Relaxed structures: P4/mmm FePt(001) on I41/a BaWO4(001)

4 cells of FePt(001) on 1 of BaWO4(001), with [010] along [100]; the film is strained by +2.8% and +2.8% in the plane and −3.1% along its normal. The learned potential PET-MAD placed the film on the substrate, for up to three pairs of terminations. DFT then relaxed up to 6 Å on each side of the interface, with the rest of the substrate held and the rest of the film rigid, and the same atoms of each slab alone.

The interface (6 Ba, 16 Fe, 24 O, 16 Pt and 6 W atoms), relaxed in r2SCAN+rVV10:
68
Lattice="5.609 0 0 0 5.609 0 0 0 46.08" pbc="T T F"
O 4.385 2.014 6.994
O 1.208 3.602 6.993
Ba 2.805 5.607 7.914
W 5.605 2.802 7.999
O 0.81 1.493 8.933
O 4.795 4.106 8.944
O 3.533 1.507 10.069
O 2.076 4.098 10.068
Ba 0.001 0 11.056
W 2.805 2.803 11.057
O 1.509 2.088 12.055
O 4.1 3.521 12.055
O 4.1 0.717 13.195
O 1.509 4.892 13.195
W 2.804 0 14.195
Ba 0 2.804 14.195
O 2.088 1.295 15.195
O 3.521 4.314 15.195
O 4.892 1.295 16.335
O 0.717 4.314 16.335
W 0 0 17.335
Ba 2.804 2.804 17.335
O 1.295 0.717 18.335
O 4.314 4.892 18.335
O 4.314 2.088 19.475
O 1.295 3.521 19.475
W 5.602 2.817 20.461
Ba 2.739 5.506 20.548
O 0.685 1.496 21.437
O 4.866 4.104 21.436
O 1.985 4.082 22.79
Ba 5.591 0.154 23.583
W 2.539 3.115 24.243
O 3.333 1.416 24.42
O 4.091 4.05 24.606
O 0.896 2.364 24.92
Fe 1.045 4.014 26.345
Fe 3.726 1.338 26.359
Fe 0.789 1.217 26.489
Fe 3.629 3.976 26.482
Pt 5.076 5.414 28.107
Pt 2.276 5.459 28.125
Pt 5.089 2.637 28.199
Pt 2.282 2.633 28.254
Fe 0.865 1.201 29.984
Fe 3.697 1.196 29.973
Fe 0.865 4.063 29.978
Fe 3.686 4.064 29.987
Pt 2.277 2.632 31.779
Pt 5.082 2.632 31.779
Pt 2.277 5.436 31.779
Pt 5.082 5.436 31.779
Fe 0.875 1.23 33.576
Fe 3.68 1.23 33.576
Fe 0.875 4.034 33.576
Fe 3.68 4.034 33.576
Pt 2.277 2.632 35.373
Pt 5.082 2.632 35.373
Pt 2.277 5.436 35.373
Pt 5.082 5.436 35.373
Fe 0.875 1.23 37.17
Fe 3.68 1.23 37.17
Fe 0.875 4.034 37.17
Fe 3.68 4.034 37.17
Pt 2.277 2.632 38.966
Pt 5.082 2.632 38.966
Pt 2.277 5.436 38.966
Pt 5.082 5.436 38.966

The strained slab of P4/mmm FePt(001) alone (16 Fe and 16 Pt atoms), relaxed in r2SCAN+rVV10:
32
Lattice="5.609 0 0 0 5.609 0 0 0 25.6" pbc="T T F"
Fe 0.84 1.052 6.585
Fe 3.774 1.052 6.587
Fe 0.802 4.184 6.596
Fe 3.812 4.184 6.596
Pt 2.307 2.622 8.136
Pt 5.112 2.611 8.243
Pt 2.307 5.424 8.352
Pt 5.112 5.426 8.479
Fe 0.942 1.286 10.106
Fe 3.673 1.286 10.105
Fe 0.941 3.955 10.106
Fe 3.675 3.955 10.106
Pt 2.308 2.622 11.902
Pt 5.112 2.622 11.902
Pt 2.308 5.426 11.902
Pt 5.112 5.426 11.902
Fe 0.905 1.22 13.698
Fe 3.71 1.22 13.698
Fe 0.905 4.024 13.698
Fe 3.71 4.024 13.698
Pt 2.308 2.622 15.495
Pt 5.112 2.622 15.495
Pt 2.308 5.426 15.495
Pt 5.112 5.426 15.495
Fe 0.905 1.22 17.292
Fe 3.71 1.22 17.292
Fe 0.905 4.024 17.292
Fe 3.71 4.024 17.292
Pt 2.308 2.622 19.089
Pt 5.112 2.622 19.089
Pt 2.308 5.426 19.089
Pt 5.112 5.426 19.089

The interface (6 Ba, 16 Fe, 24 O, 16 Pt and 6 W atoms), relaxed in r2SCAN+rVV10:
68
Lattice="5.609 0 0 0 5.609 0 0 0 46.08" pbc="T T F"
O 4.385 2.014 6.89
O 1.208 3.602 6.889
Ba 2.805 5.607 7.81
W 5.605 2.802 7.894
O 0.81 1.493 8.829
O 4.795 4.106 8.84
O 3.533 1.507 9.965
O 2.076 4.098 9.964
Ba 0.001 0 10.951
W 2.805 2.803 10.953
O 1.509 2.088 11.951
O 4.1 3.521 11.951
O 4.1 0.717 13.091
O 1.509 4.892 13.091
W 2.804 0 14.091
Ba 0 2.804 14.091
O 2.088 1.295 15.091
O 3.521 4.314 15.091
O 4.892 1.295 16.231
O 0.717 4.314 16.231
W 0 0 17.231
Ba 2.804 2.804 17.231
O 1.295 0.717 18.231
O 4.314 4.892 18.231
O 4.314 2.088 19.371
O 1.295 3.521 19.371
Ba 2.805 5.608 20.34
W 0.001 2.804 20.374
O 0.74 1.521 21.374
O 4.874 4.087 21.375
O 3.606 1.502 22.418
O 2.013 4.111 22.428
W 2.812 2.804 23.356
Ba 0.004 0.001 23.565
O 1.572 2.038 24.372
O 4.06 3.561 24.371
Pt 1.419 1.381 26.704
Pt 4.217 1.359 26.719
Pt 1.408 4.187 26.717
Pt 4.207 4.165 26.703
Fe 0.008 2.773 28.402
Fe 2.813 2.774 28.422
Fe 0.01 5.577 28.381
Fe 2.812 5.576 28.389
Pt 1.41 1.369 30.231
Pt 4.216 1.367 30.228
Pt 1.41 4.178 30.23
Pt 4.216 4.176 30.235
Fe 0.009 2.772 32.007
Fe 2.813 2.772 32.007
Fe 0.009 5.577 32.007
Fe 2.813 5.577 32.007
Pt 1.411 1.37 33.804
Pt 4.215 1.37 33.804
Pt 1.411 4.175 33.804
Pt 4.215 4.175 33.804
Fe 0.009 2.772 35.601
Fe 2.813 2.772 35.601
Fe 0.009 5.577 35.601
Fe 2.813 5.577 35.601
Pt 1.411 1.37 37.398
Pt 4.215 1.37 37.398
Pt 1.411 4.175 37.398
Pt 4.215 4.175 37.398
Fe 0.009 2.772 39.194
Fe 2.813 2.772 39.194
Fe 0.009 5.577 39.194
Fe 2.813 5.577 39.194

The strained slab of P4/mmm FePt(001) alone (16 Fe and 16 Pt atoms), relaxed in r2SCAN+rVV10:
32
Lattice="5.609 0 0 0 5.609 0 0 0 25.6" pbc="T T F"
Pt 1.419 1.384 6.591
Pt 4.224 1.384 6.591
Pt 1.419 4.188 6.591
Pt 4.224 4.188 6.591
Fe 0.017 2.786 8.282
Fe 2.822 2.786 8.282
Fe 0.017 5.59 8.282
Fe 2.822 5.59 8.282
Pt 1.42 1.383 10.123
Pt 4.224 1.383 10.123
Pt 1.42 4.188 10.123
Pt 4.224 4.188 10.123
Fe 0.018 2.786 11.902
Fe 2.822 2.786 11.902
Fe 0.018 5.59 11.902
Fe 2.822 5.59 11.902
Pt 1.42 1.383 13.698
Pt 4.224 1.383 13.698
Pt 1.42 4.188 13.698
Pt 4.224 4.188 13.698
Fe 0.018 2.786 15.495
Fe 2.822 2.786 15.495
Fe 0.018 5.59 15.495
Fe 2.822 5.59 15.495
Pt 1.42 1.383 17.292
Pt 4.224 1.383 17.292
Pt 1.42 4.188 17.292
Pt 4.224 4.188 17.292
Fe 0.018 2.786 19.089
Fe 2.822 2.786 19.089
Fe 0.018 5.59 19.089
Fe 2.822 5.59 19.089
